Relaxed structures: I4/mcm Ta5Ge3(101) on P63/mmc V2AlC(0001)

1 cell of Ta5Ge3(101) on 8 of V2AlC(0001), with [11-1] along [5-4-10]; the film is strained by +1.8% and −1.0% in the plane and −0.2% along its normal. The learned potential PET-MAD placed the film on the substrate, for up to three pairs of terminations. DFT then relaxed up to 6 Å on each side of the interface, with the rest of the substrate held and the rest of the film rigid, and the same atoms of each slab alone.

The interface (16 Al, 16 C, 18 Ge, 30 Ta and 32 V atoms), relaxed in r2SCAN+rVV10:
112
Lattice="-1.4399 7.4818 0 -7.1993 -2.4939 0 0 0 38.4" pbc="T T F"
Al -7.198 -0.827 6.674
Al -4.318 -0.827 6.674
Al -5.758 1.667 6.674
Al -2.878 1.667 6.674
Al -7.198 4.161 6.674
Al -4.318 4.161 6.674
Al -1.438 4.161 6.674
Al -2.878 6.655 6.674
V -5.759 -1.661 8.879
V -7.199 0.833 8.879
V -4.319 0.833 8.879
V -1.439 0.833 8.879
V -5.759 3.327 8.879
V -2.879 3.327 8.879
V -4.319 5.821 8.879
V -1.439 5.821 8.879
C -7.199 -2.49 10.002
C -5.759 0.004 10.002
C -2.88 0.003 10.002
C -7.199 2.497 10.002
C -4.319 2.497 10.002
C -1.44 2.497 10.002
C -5.759 4.991 10.002
C -2.88 4.991 10.002
V -7.199 -0.829 11.134
V -4.319 -0.829 11.134
V -5.759 1.665 11.134
V -2.879 1.665 11.134
V -7.199 4.159 11.134
V -4.319 4.159 11.134
V -1.439 4.159 11.134
V -2.879 6.653 11.134
Al -5.76 -1.663 13.283
Al -7.199 0.831 13.283
Al -4.32 0.831 13.283
Al -1.44 0.831 13.283
Al -5.76 3.325 13.283
Al -2.88 3.325 13.283
Al -4.32 5.819 13.283
Al -1.44 5.819 13.283
V -7.234 -0.849 15.442
V -4.312 -0.828 15.422
V -5.761 1.671 15.416
V -1.451 4.141 15.447
V -7.214 4.159 15.43
V -4.321 4.153 15.419
V -2.856 1.654 15.453
V -2.879 6.668 15.451
C -5.765 0 16.514
C -7.178 2.492 16.544
C -4.323 2.507 16.541
C -5.765 4.985 16.532
C -2.886 4.981 16.541
C -2.861 -0.014 16.587
C -0.014 -0.004 16.592
C -1.458 2.474 16.611
V -5.746 -1.656 17.633
V -7.187 0.823 17.646
V -4.327 0.826 17.608
V -5.735 3.344 17.686
V -2.895 3.354 17.688
V -4.346 5.785 17.66
V -1.414 5.785 17.659
V -1.429 0.804 17.869
Ge -3.209 1.885 19.717
Ge -6.859 -0.713 19.793
Ge -2.892 6.202 19.775
Ta -5.859 1.7 19.895
Ta -7.512 4.249 19.873
Ta -4.069 -0.628 19.962
Ta -1.43 3.929 20.115
Ta -4.532 4.191 20.595
Ta -1.419 0.887 21.536
Ta -5.595 -1.821 22.129
Ge -6.525 3.051 22.078
Ta -4.484 1.268 22.225
Ge -2.667 3.148 22.243
Ta -1.99 5.783 22.404
Ge -3.06 -0.924 22.639
Ta -7.277 0.633 23.002
Ta -4.604 4.162 23.764
Ge -0.218 0.659 24.137
Ta -2.7 1.507 24.429
Ta -4.933 -0.843 24.528
Ge -2.045 4.14 24.528
Ta -7.29 3.553 24.652
Ge -5.309 1.815 24.905
Ta -3.342 6.368 25.324
Ta -7.356 0.451 26.017
Ge -5.388 5.002 26.435
Ta -3.407 3.264 26.689
Ta -4.323 0.179 26.813
Ge -1.454 5.172 26.811
Ta -6.538 -2.16 26.936
Ge -1.833 1.176 27.236
Ta -6.067 2.651 27.575
Ta -3.385 6.208 28.368
Ge -6.21 0.179 28.683
Ta -1.479 3.543 28.903
Ge -7.987 3.757 29.1
Ta -3.709 1.174 29.209
Ta -6.09 5.558 29.248
Ge -4.107 3.797 29.316
Ta -0.664 0.921 30.004
Ta -6.174 2.493 30.544
Ta -2.209 5.284 31.02
Ta -5.285 -0.24 31.287
Ge -2.644 -0.214 31.409
Ta -3.177 2.499 31.447
Ge -0.64 3.191 31.637
Ge -7.514 4.685 31.749
Ta -4.925 4.789 31.677

The strained slab of I4/mcm Ta5Ge3(101) alone (18 Ge and 30 Ta atoms), relaxed in r2SCAN+rVV10:
48
Lattice="-1.4399 7.4818 0 -7.1993 -2.4939 0 0 0 25.6" pbc="T T F"
Ta -5.784 2.042 6.788
Ge -3.188 2.12 6.779
Ge -2.856 6.178 6.862
Ta -7.486 4.312 7.01
Ta -3.989 -0.454 7.176
Ge -6.641 -0.388 7.251
Ta -1.322 4.098 7.429
Ta -4.532 4.332 7.936
Ta -1.426 0.909 8.496
Ta -4.585 1.244 9.224
Ge -6.566 3.019 9.158
Ta -5.547 -1.853 9.263
Ge -2.701 3.079 9.373
Ta -1.994 5.755 9.546
Ge -3.048 -0.87 9.787
Ta -7.313 0.605 10.093
Ta -4.62 4.153 10.895
Ge -0.218 0.644 11.239
Ta -2.705 1.485 11.548
Ta -4.934 -0.862 11.656
Ge -2.046 4.121 11.656
Ta -7.291 3.533 11.78
Ge -5.31 1.796 12.033
Ta -3.343 6.348 12.452
Ta -7.357 0.431 13.144
Ge -5.389 4.982 13.563
Ta -3.408 3.245 13.816
Ta -4.324 0.16 13.94
Ge -1.455 5.152 13.938
Ta -6.539 -2.179 14.064
Ge -1.834 1.157 14.363
Ta -6.068 2.631 14.703
Ta -3.386 6.188 15.496
Ge -6.211 0.16 15.811
Ta -1.48 3.523 16.031
Ge -7.988 3.738 16.228
Ta -3.71 1.155 16.337
Ge -4.108 3.777 16.444
Ta -6.091 5.539 16.376
Ta -0.665 0.901 17.132
Ta -6.175 2.474 17.672
Ta -2.21 5.264 18.148
Ta -5.286 -0.259 18.414
Ge -2.645 -0.233 18.537
Ta -3.178 2.48 18.575
Ge -0.641 3.172 18.765
Ta -4.926 4.769 18.805
Ge -7.515 4.666 18.877

The interface (16 Al, 16 C, 18 Ge, 30 Ta and 32 V atoms), relaxed in r2SCAN+rVV10:
112
Lattice="-1.4399 7.4818 0 -7.1993 -2.4939 0 0 0 40.32" pbc="T T F"
Al -7.198 -0.827 7.313
Al -4.318 -0.827 7.313
Al -5.758 1.667 7.313
Al -2.878 1.667 7.313
Al -7.198 4.161 7.313
Al -4.318 4.161 7.313
Al -1.438 4.161 7.313
Al -2.878 6.655 7.313
V -5.759 -1.661 9.517
V -7.199 0.833 9.517
V -4.319 0.833 9.517
V -1.439 0.833 9.517
V -5.759 3.327 9.517
V -2.879 3.327 9.517
V -4.319 5.821 9.517
V -1.439 5.821 9.517
C -7.199 -2.49 10.64
C -5.759 0.004 10.64
C -2.88 0.003 10.64
C -7.199 2.497 10.64
C -4.319 2.497 10.64
C -1.44 2.497 10.64
C -5.759 4.991 10.64
C -2.88 4.991 10.64
V -7.199 -0.829 11.773
V -4.319 -0.829 11.773
V -5.759 1.665 11.773
V -2.879 1.665 11.773
V -7.199 4.159 11.773
V -4.319 4.159 11.773
V -1.439 4.159 11.773
V -2.879 6.653 11.773
Al -5.76 -1.663 13.921
Al -7.199 0.831 13.921
Al -4.32 0.831 13.921
Al -1.44 0.831 13.921
Al -5.76 3.325 13.921
Al -2.88 3.325 13.921
Al -4.32 5.819 13.921
Al -1.44 5.819 13.921
V -7.203 -0.852 16.077
V -4.317 -0.818 16.055
V -2.888 1.649 16.063
V -5.771 1.66 16.067
V -7.238 4.146 16.086
V -4.315 4.153 16.057
V -1.447 4.183 16.08
V -2.862 6.65 16.107
C -5.765 4.992 17.14
C -5.738 -0.015 17.181
C -2.89 0.016 17.198
C -7.211 2.497 17.219
C -4.335 2.471 17.186
C -1.445 2.485 17.154
C -2.87 4.988 17.225
C -1.444 7.466 17.271
V -4.335 5.797 18.247
V -5.749 -1.676 18.3
V -7.169 0.797 18.258
V -1.461 0.877 18.342
V -2.895 3.282 18.274
V -5.759 3.364 18.278
V -4.326 0.85 18.359
V -1.431 5.778 18.536
Ge -1.857 -0.604 20.31
Ge -1.403 3.623 20.323
Ta -6.098 1.832 20.413
Ta -3.92 4.309 20.514
Ta -7.077 -1.117 20.636
Ge -6.593 4.554 20.582
Ta -3.135 1.662 21.143
Ta -1.373 5.809 21.997
Ge -5.125 0.384 22.435
Ta -4.611 6.095 22.622
Ge -1.28 0.536 22.716
Ta -5.569 3.032 22.688
Ta -7.75 0.686 22.896
Ge -3.048 4.03 23.185
Ta -5.878 -1.967 23.515
Ta -3.204 1.577 24.238
Ge -7.445 3.065 24.643
Ta -2.747 6.404 24.88
Ge -0.629 1.546 25.011
Ta -4.981 4.062 25.007
Ta -5.883 0.972 25.147
Ge -3.896 -0.752 25.392
Ta -1.929 3.8 25.812
Ta -7.382 5.365 26.504
Ge -3.975 2.434 26.922
Ta -1.994 0.696 27.176
Ge -7.239 0.11 27.298
Ta -4.349 5.093 27.3
Ta -6.565 2.754 27.424
Ge -1.86 6.095 27.677
Ta -4.648 0.089 28.034
Ta -1.975 3.641 28.85
Ge -6.231 5.138 29.188
Ta -7.275 -1.481 29.412
Ge -6.552 1.186 29.6
Ta -4.693 2.99 29.667
Ta -3.716 6.078 29.696
Ge -2.695 1.23 29.782
Ta -7.853 3.346 30.403
Ta -4.708 -0.086 31.008
Ta -0.744 2.808 31.56
Ta -5.43 4.595 31.793
Ta -1.515 0.02 31.869
Ta -3.478 2.295 32.088
Ge -2.773 4.799 32.075
Ge -6.274 -1.621 32.483
Ge -5.899 1.766 32.572
Ta -7.802 3.37 33.026

The strained slab of I4/mcm Ta5Ge3(101) alone (18 Ge and 30 Ta atoms), relaxed in r2SCAN+rVV10:
48
Lattice="-1.4399 7.4818 0 -7.1993 -2.4939 0 0 0 25.92" pbc="T T F"
Ge -1.334 3.509 6.573
Ge -1.881 -0.453 6.679
Ta -6.065 1.927 6.794
Ta -3.828 4.375 6.907
Ta -7.047 -1.057 7.218
Ge -6.46 4.638 7.161
Ta -3.134 1.768 7.717
Ta -1.36 5.766 8.202
Ge -5.166 0.367 8.798
Ta -4.646 6.058 8.976
Ge -1.282 0.437 9.091
Ta -5.559 2.985 9.081
Ta -7.779 0.63 9.272
Ge -3.052 4.04 9.55
Ta -5.878 -2.005 9.868
Ta -3.2 1.562 10.632
Ge -7.46 3.031 11
Ta -2.746 6.369 11.263
Ge -0.624 1.515 11.392
Ta -4.997 4.029 11.399
Ta -5.887 0.963 11.547
Ge -3.892 -0.779 11.78
Ta -1.925 3.773 12.199
Ta -7.378 5.338 12.891
Ge -3.971 2.407 13.31
Ta -1.99 0.669 13.564
Ge -7.235 0.083 13.686
Ta -4.345 5.066 13.688
Ta -6.561 2.727 13.811
Ge -1.856 6.068 14.064
Ta -4.644 0.062 14.421
Ta -1.971 3.614 15.238
Ge -6.227 5.111 15.575
Ta -7.271 -1.508 15.799
Ge -6.548 1.159 15.988
Ta -4.689 2.963 16.055
Ta -3.712 6.051 16.083
Ge -2.692 1.203 16.17
Ta -7.849 3.319 16.791
Ta -4.704 -0.113 17.396
Ta -0.74 2.781 17.948
Ta -5.426 4.568 18.181
Ta -1.511 -0.007 18.257
Ta -3.474 2.268 18.476
Ge -2.769 4.772 18.463
Ge -6.27 -1.648 18.871
Ge -5.895 1.739 18.96
Ta -7.798 3.343 19.414

The interface (16 Al, 16 C, 18 Ge, 30 Ta and 32 V atoms), relaxed in r2SCAN+rVV10:
112
Lattice="-1.4399 7.4818 0 -7.1993 -2.4939 0 0 0 38.4" pbc="T T F"
Al -7.198 -0.827 6.508
Al -4.318 -0.827 6.508
Al -5.758 1.667 6.508
Al -2.878 1.667 6.508
Al -7.198 4.161 6.508
Al -4.318 4.161 6.508
Al -1.438 4.161 6.508
Al -2.878 6.655 6.508
V -5.759 -1.661 8.713
V -7.199 0.833 8.713
V -4.319 0.833 8.713
V -1.439 0.833 8.713
V -5.759 3.327 8.713
V -2.879 3.327 8.713
V -4.319 5.821 8.713
V -1.439 5.821 8.713
C -7.199 -2.49 9.836
C -5.759 0.004 9.836
C -2.88 0.003 9.836
C -7.199 2.497 9.836
C -4.319 2.497 9.836
C -1.44 2.497 9.836
C -5.759 4.991 9.836
C -2.88 4.991 9.836
V -7.199 -0.829 10.968
V -4.319 -0.829 10.968
V -5.759 1.665 10.968
V -2.879 1.665 10.968
V -7.199 4.159 10.968
V -4.319 4.159 10.968
V -1.439 4.159 10.968
V -2.879 6.653 10.968
Al -5.76 -1.663 13.117
Al -7.199 0.831 13.117
Al -4.32 0.831 13.117
Al -1.44 0.831 13.117
Al -5.76 3.325 13.117
Al -2.88 3.325 13.117
Al -4.32 5.819 13.117
Al -1.44 5.819 13.117
V -4.389 -0.799 15.213
V -4.32 4.085 15.222
V -2.835 6.671 15.207
V -7.207 -0.811 15.315
V -5.774 1.668 15.337
V -2.892 1.709 15.283
V -7.244 4.122 15.293
V -1.401 4.143 15.298
C -2.915 0.06 16.28
C -5.807 4.954 16.284
C -2.818 4.952 16.312
C -0.009 0.002 16.432
C -5.781 0.009 16.462
C -7.212 2.509 16.507
C -4.327 2.48 16.455
C -1.434 2.491 16.468
V -4.308 5.824 17.115
V -5.727 -1.69 17.539
V -1.492 0.781 17.506
V -7.217 0.839 17.627
V -4.302 0.798 17.597
V -2.885 3.349 17.6
V -5.747 3.391 17.574
V -1.482 5.833 17.647
Ta -4.175 5.636 19.312
Ta -7.402 -0.9 19.655
Ge -4.35 3.101 19.845
Ge -4.88 -0.678 19.878
Ta -1.791 4.09 19.98
Ta -6.848 4.119 20.053
Ta -2.822 1.036 20.317
Ge -2.221 6.78 20.706
Ta -6.082 1.417 20.972
Ta -4.344 5.488 21.851
Ge -0.92 2.555 22.133
Ta -6.098 -1.677 22.347
Ge -4.201 0.234 22.442
Ta -1.287 5.132 22.451
Ta -3.503 2.872 22.64
Ge -6.024 3.675 22.847
Ta -1.589 0.236 23.301
Ta -6.137 1.245 23.967
Ge -3.169 5.25 24.413
Ta -4.244 -1.401 24.635
Ge -3.57 1.242 24.759
Ta -7.899 3.741 24.76
Ta -1.617 3.149 24.883
Ge -6.835 -1.083 25.136
Ta -4.868 3.47 25.556
Ta -1.682 0.047 26.248
Ge -6.914 2.104 26.666
Ta -4.933 0.366 26.92
Ge -2.977 2.298 27.035
Ta -7.25 4.772 27.039
Ta -2.296 4.935 27.163
Ge -4.78 5.774 27.443
Ta -7.595 -0.247 27.819
Ta -4.896 3.325 28.597
Ge -1.991 7.237 28.887
Ta -2.991 0.696 29.148
Ge -2.308 3.392 29.323
Ta -5.238 -1.687 29.363
Ta -7.571 2.733 29.46
Ge -5.629 0.939 29.645
Ta -3.689 5.565 30.276
Ta -0.46 2.028 30.739
Ta -3.749 2.348 31.225
Ge -5.735 4.121 31.36
Ta -8.366 4.405 31.512
Ta -4.619 -0.603 31.594
Ge -1.739 4.247 31.714
Ge -2.201 0.334 31.933

The strained slab of I4/mcm Ta5Ge3(101) alone (18 Ge and 30 Ta atoms), relaxed in r2SCAN+rVV10:
48
Lattice="-1.4399 7.4818 0 -7.1993 -2.4939 0 0 0 25.92" pbc="T T F"
Ta -4.4 5.432 6.498
Ge -4.915 -0.69 7.274
Ge -4.469 3.017 7.282
Ge -2.325 6.516 7.426
Ta -7.43 -0.958 7.506
Ta -1.968 3.862 7.635
Ta -6.908 4.131 7.758
Ta -2.893 1.001 7.955
Ta -6.119 1.392 8.576
Ta -4.408 5.476 9.121
Ge -0.933 2.654 9.794
Ta -1.357 5.279 9.811
Ta -6.096 -1.611 9.865
Ge -4.225 0.198 9.976
Ta -3.556 2.846 10.107
Ge -6.04 3.705 10.369
Ta -1.634 0.229 10.669
Ta -6.17 1.266 11.508
Ge -3.198 5.251 11.842
Ta -4.261 -1.4 12.122
Ge -3.588 1.243 12.246
Ta -7.916 3.742 12.247
Ta -1.634 3.15 12.37
Ge -6.852 -1.082 12.623
Ta -4.885 3.471 13.043
Ta -1.699 0.048 13.735
Ge -6.931 2.104 14.153
Ta -4.95 0.367 14.407
Ge -2.994 2.299 14.522
Ta -7.267 4.773 14.526
Ta -2.313 4.936 14.65
Ge -4.797 5.775 14.93
Ta -7.613 -0.246 15.306
Ta -4.913 3.326 16.084
Ge -2.008 7.238 16.374
Ta -3.008 0.697 16.635
Ge -2.325 3.393 16.81
Ta -5.255 -1.686 16.85
Ta -7.588 2.734 16.947
Ge -5.646 0.94 17.132
Ta -3.706 5.566 17.763
Ta -0.478 2.029 18.226
Ta -3.766 2.349 18.712
Ge -5.752 4.122 18.847
Ta -8.383 4.406 18.999
Ta -4.636 -0.602 19.081
Ge -1.757 4.248 19.201
Ge -2.218 0.335 19.419
